Relaxed structures: C2/c Nb2O5(100) on Fm-3m HfO2(110)

2 cells of Nb2O5(100) on 3 of HfO2(110), with [010] along [001]; the film is strained by +3.5% and −3.6% in the plane and +0.1% along its normal. The learned potential PET-MAD placed the film on the substrate, for up to three pairs of terminations. DFT then relaxed up to 6 Å on each side of the interface, with the rest of the substrate held and the rest of the film rigid, and the same atoms of each slab alone.

The interface (33 Hf, 24 Nb and 126 O atoms), relaxed in r2SCAN+rVV10:
183
Lattice="0 5.0379 0 -10.6871 0 0 0 0 50.4" pbc="T T F"
O -8.905 1.212 6.571
O -5.343 1.212 6.571
O -1.781 1.212 6.571
O -8.905 3.824 6.568
O -5.343 3.824 6.568
O -1.781 3.824 6.568
Hf -7.124 5.034 6.826
Hf -3.561 5.034 6.826
Hf 0.001 5.034 6.826
Hf -8.904 2.517 8.223
Hf -5.342 2.517 8.223
Hf -1.779 2.517 8.223
O -10.686 1.262 8.395
O -7.124 1.262 8.395
O -3.561 1.262 8.395
O -10.685 3.763 8.394
O -7.123 3.763 8.394
O -3.56 3.763 8.394
Hf -7.126 0 10.247
Hf -3.563 0 10.247
Hf -0.001 0 10.247
O -8.905 1.262 10.175
O -5.343 1.262 10.175
O -1.78 1.262 10.175
O -8.905 3.783 10.175
O -5.343 3.783 10.175
O -1.781 3.783 10.175
O -7.125 1.26 11.961
O -3.562 1.26 11.961
O 0 1.26 11.961
Hf -8.906 2.519 11.961
Hf -5.343 2.519 11.961
Hf -1.781 2.519 11.961
O -7.125 3.779 11.961
O -3.562 3.779 11.961
O 0 3.779 11.961
Hf -7.125 0 13.742
Hf -3.562 0 13.742
Hf 0 0 13.742
O -8.906 1.26 13.742
O -5.343 1.26 13.742
O -1.781 1.26 13.742
O -8.906 3.779 13.742
O -5.343 3.779 13.742
O -1.781 3.779 13.742
O -7.125 1.26 15.523
O -3.562 1.26 15.523
O 0 1.26 15.523
Hf -8.906 2.519 15.523
Hf -5.343 2.519 15.523
Hf -1.781 2.519 15.523
O -7.125 3.779 15.523
O -3.562 3.779 15.523
O 0 3.779 15.523
Hf -7.125 0 17.304
Hf -3.562 0 17.304
Hf 0 0 17.304
O -8.906 1.26 17.304
O -5.343 1.26 17.304
O -1.781 1.26 17.304
O -8.906 3.779 17.304
O -5.343 3.779 17.304
O -1.781 3.779 17.304
O -7.125 1.26 19.085
O -3.562 1.26 19.085
O 0 1.26 19.085
Hf -8.906 2.519 19.085
Hf -5.343 2.519 19.085
Hf -1.781 2.519 19.085
O -7.125 3.779 19.085
O -3.562 3.779 19.085
O 0 3.779 19.085
Hf -3.552 0.062 20.785
O -8.908 1.292 20.773
O -1.866 3.989 20.76
O -5.433 1.425 20.934
O -8.912 3.838 20.93
O -5.216 3.932 20.883
Hf -7.064 5.034 20.874
Hf -0.06 5.001 20.878
O -1.696 1.454 21.013
Hf -8.906 2.501 22.524
O -6.972 3.59 22.559
O -0.187 3.585 22.569
O -3.624 0.867 22.685
O -7.329 1.081 22.727
O -10.455 1.072 22.777
Hf -5.331 2.275 22.903
Hf -1.721 2.135 23.002
O -3.446 3.282 23.281
O -8.886 3.607 24.204
O -1.814 0.582 24.301
O -5.419 0.9 24.347
Hf -7.181 4.762 24.337
Hf -10.54 4.79 24.38
Hf -3.761 4.774 24.597
O -5.587 3.429 24.761
O -8.831 1.008 24.95
O -0.931 3.022 24.967
O -2.55 4.407 26.413
O -7.471 4.451 26.394
O -10.46 4.894 26.46
O -4.817 4.984 26.579
Nb -0.857 3.307 26.909
Nb -8.762 0.947 26.956
O -7.115 1.911 27.084
Nb -5.953 3.42 27.095
O -9.845 2.449 27.233
O -4.369 2.333 27.325
O -1.738 1.689 27.401
Nb -3.348 0.746 27.591
O -8.988 0.219 28.789
O -1.117 3.98 28.808
O -6.28 3.945 28.874
O -3.673 4.884 29.159
O -5.604 1.718 30.242
O -0.235 1.768 30.215
O -2.902 2.262 30.176
O -8.265 2.38 30.239
Nb -9.477 0.731 30.538
Nb -1.462 3.367 30.535
Nb -6.814 3.354 30.623
Nb -4.164 0.772 30.771
O -10.334 4.195 31.358
O -7.649 4.955 31.39
O -5 4.167 31.463
O -2.3 4.918 31.454
O -9.337 1.68 32.542
O -3.993 1.68 32.542
O -6.661 2.433 32.541
O -1.318 2.433 32.541
Nb -7.494 0.829 33.332
Nb -2.151 0.829 33.332
Nb -10.174 3.264 33.338
Nb -4.83 3.264 33.338
O -8.729 4.28 33.711
O -3.385 4.28 33.711
O -6.05 4.878 33.722
O -0.707 4.878 33.722
O -7.947 1.494 35.069
O -2.603 1.494 35.069
O -10.634 2.615 35.07
O -5.29 2.615 35.07
O -7.197 4.271 36.413
O -1.853 4.271 36.413
O -9.866 4.875 36.425
O -4.523 4.875 36.425
Nb -8.419 0.846 36.798
Nb -3.075 0.846 36.798
Nb -5.755 3.283 36.802
Nb -0.412 3.283 36.802
O -6.584 1.682 37.595
O -1.241 1.682 37.595
O -9.251 2.435 37.593
O -3.908 2.435 37.593
O -5.592 4.199 38.714
O -0.248 4.199 38.714
O -8.26 4.952 38.713
O -2.916 4.952 38.713
Nb -6.413 0.765 39.495
Nb -1.069 0.765 39.495
Nb -9.082 3.35 39.489
Nb -3.739 3.35 39.489
O -10.292 1.73 39.882
O -4.949 1.73 39.882
O -7.621 2.384 39.889
O -2.278 2.384 39.889
O -6.889 0.169 41.248
O -1.545 0.169 41.248
O -9.564 3.947 41.24
O -4.221 3.947 41.24
Nb -9.639 3.42 43.047
Nb -4.295 3.42 43.047
Nb -6.959 0.69 43.058
Nb -1.615 0.69 43.058
O -8.492 1.92 43.183
O -3.148 1.92 43.183
O -5.828 2.241 43.176
O -0.485 2.241 43.176
O -8.198 4.453 43.808
O -2.854 4.453 43.808
O -5.515 4.748 43.812
O -0.172 4.748 43.812

The strained slab of C2/c Nb2O5(100) alone (24 Nb and 60 O atoms), relaxed in r2SCAN+rVV10:
84
Lattice="0 5.0379 0 -10.6871 0 0 0 0 30.72" pbc="T T F"
O -7.765 4.411 6.629
O -2.421 4.411 6.629
O -10.439 4.794 6.632
O -5.095 4.794 6.633
O -7.435 1.925 7.291
O -2.091 1.924 7.291
O -10.102 2.242 7.288
O -4.759 2.243 7.288
Nb -8.884 0.699 7.373
Nb -3.541 0.699 7.373
Nb -6.211 3.453 7.375
Nb -0.867 3.453 7.375
O -8.996 0.164 9.188
O -3.653 0.164 9.188
O -6.324 3.984 9.19
O -0.981 3.984 9.19
O -5.588 1.753 10.549
O -0.245 1.753 10.549
O -8.26 2.39 10.55
O -2.917 2.39 10.55
Nb -9.47 0.77 10.928
Nb -4.126 0.77 10.928
Nb -6.796 3.368 10.927
Nb -1.453 3.368 10.927
O -10.303 4.211 11.716
O -4.959 4.211 11.716
O -7.628 4.973 11.714
O -2.285 4.973 11.714
O -9.319 1.696 12.837
O -3.975 1.696 12.837
O -6.643 2.448 12.836
O -1.3 2.448 12.836
Nb -7.476 0.844 13.627
Nb -2.133 0.844 13.627
Nb -10.155 3.28 13.633
Nb -4.812 3.28 13.633
O -8.711 4.295 14.006
O -3.367 4.295 14.006
O -6.032 4.894 14.017
O -0.688 4.894 14.017
O -7.928 1.509 15.364
O -2.585 1.509 15.364
O -10.616 2.63 15.365
O -5.272 2.63 15.365
O -7.179 4.287 16.708
O -1.835 4.287 16.708
O -9.848 4.89 16.72
O -4.504 4.89 16.72
Nb -8.4 0.861 17.093
Nb -3.057 0.861 17.093
Nb -5.737 3.298 17.097
Nb -0.394 3.298 17.097
O -6.566 1.697 17.89
O -1.222 1.697 17.89
O -9.233 2.45 17.888
O -3.889 2.45 17.888
O -5.574 4.215 19.009
O -0.23 4.215 19.009
O -8.241 4.967 19.008
O -2.898 4.967 19.008
Nb -6.395 0.78 19.79
Nb -1.051 0.78 19.79
Nb -9.064 3.365 19.785
Nb -3.72 3.365 19.785
O -10.274 1.745 20.177
O -4.931 1.745 20.177
O -7.603 2.399 20.184
O -2.26 2.399 20.184
O -6.871 0.185 21.543
O -1.527 0.185 21.543
O -9.546 3.963 21.535
O -4.202 3.963 21.535
Nb -9.62 3.435 23.342
Nb -4.277 3.435 23.342
Nb -6.941 0.705 23.353
Nb -1.597 0.705 23.353
O -8.473 1.935 23.478
O -3.13 1.935 23.478
O -5.81 2.256 23.471
O -0.467 2.256 23.471
O -8.18 4.468 24.103
O -2.836 4.468 24.103
O -5.497 4.763 24.107
O -0.153 4.763 24.107
